Relaxed structures: P63/mmc Na3P(0001) on R-3c Al2O3(0001)

1 cell of Na3P(0001) on 1 of Al2O3(0001), with [1-210] along [1-210]; the film is strained by −3.1% and −3.1% in the plane and +0.7% along its normal. The learned potential PET-MAD placed the film on the substrate, for up to three pairs of terminations. DFT then relaxed up to 6 Å on each side of the interface, with the rest of the substrate held and the rest of the film rigid, and the same atoms of each slab alone.

The interface (16 Al, 18 Na, 24 O and 6 P atoms), relaxed in r2SCAN+rVV10:
64
Lattice="4.7491 0 0 -2.3745 4.1128 0 0 0 56" pbc="T T F"
Al 0.001 2.742 7.196
O 3.249 0.062 7.389
O 0.804 1.268 7.389
O 3.071 2.781 7.388
Al 2.375 1.37 8.271
Al 0 0 8.535
O 1.637 0.089 9.536
O 3.853 1.371 9.537
O 1.634 2.649 9.535
Al 0 2.741 10.41
Al 2.374 1.371 10.867
O 0.727 1.482 11.713
O -1.454 2.742 11.713
O 0.727 4.001 11.713
Al 0 0 12.551
Al 0 2.742 13.033
O 1.454 0 13.871
O -0.727 1.26 13.871
O 1.647 2.853 13.871
Al 2.374 1.371 14.709
Al 0 0 15.192
O 3.102 0.111 16.03
O 0.92 1.371 16.03
O 3.102 2.631 16.03
Al 0 2.742 16.868
Al 2.374 1.371 17.351
O -0.727 1.482 18.189
O 1.454 2.742 18.189
O -0.727 4.001 18.189
Al 0 0 19.018
Al 0 2.742 19.515
O 3.278 0.011 20.358
O 0.745 1.268 20.358
O 3.1 2.834 20.358
Al 2.374 1.371 21.318
Al -0.001 0 21.599
O 1.568 0.084 22.528
O 3.892 1.317 22.528
O 1.662 2.713 22.528
Al -0.001 2.742 23.099
Na 2.374 1.371 24.218
Na 4.748 0.001 24.704
P -0.001 2.743 25.51
Na 2.373 1.373 26.948
Na -0.002 2.744 28.372
Na -0.001 0.002 29.857
P 2.373 1.373 29.858
Na -0.001 2.744 31.325
Na 2.374 1.373 32.785
Na -0.001 0.001 34.253
P -0.001 2.743 34.253
Na 2.374 1.373 35.721
Na -0.001 2.744 37.181
Na -0.001 0.002 38.649
P 2.373 1.373 38.649
Na -0.001 2.744 40.117
Na 2.374 1.373 41.576
Na -0.001 0.001 43.045
P -0.001 2.743 43.045
Na 2.376 1.378 44.502
Na 0 2.748 45.926
Na 4.745 0.004 47.326
P 2.37 1.375 47.408
Na -0.007 2.748 48.863

The strained slab of P63/mmc Na3P(0001) alone (18 Na and 6 P atoms), relaxed in r2SCAN+rVV10:
24
Lattice="4.7491 0 0 -2.3745 4.1128 0 0 0 38.4" pbc="T T F"
Na 2.358 1.377 6.778
Na 4.731 0.007 8.246
P -0.018 2.748 8.189
Na 2.358 1.376 9.699
Na -0.018 2.746 11.123
Na 4.731 0.003 12.609
P 2.356 1.374 12.61
Na -0.018 2.745 14.077
Na 2.357 1.374 15.537
Na 4.731 0.002 17.005
P -0.018 2.744 17.005
Na 2.357 1.374 18.473
Na -0.018 2.745 19.933
Na 4.731 0.003 21.401
P 2.356 1.374 21.401
Na -0.018 2.745 22.869
Na 2.357 1.374 24.328
Na 4.731 0.002 25.797
P -0.018 2.744 25.797
Na 2.358 1.379 27.254
Na -0.017 2.749 28.678
Na 4.728 0.005 30.078
P 2.353 1.376 30.16
Na -0.024 2.749 31.615
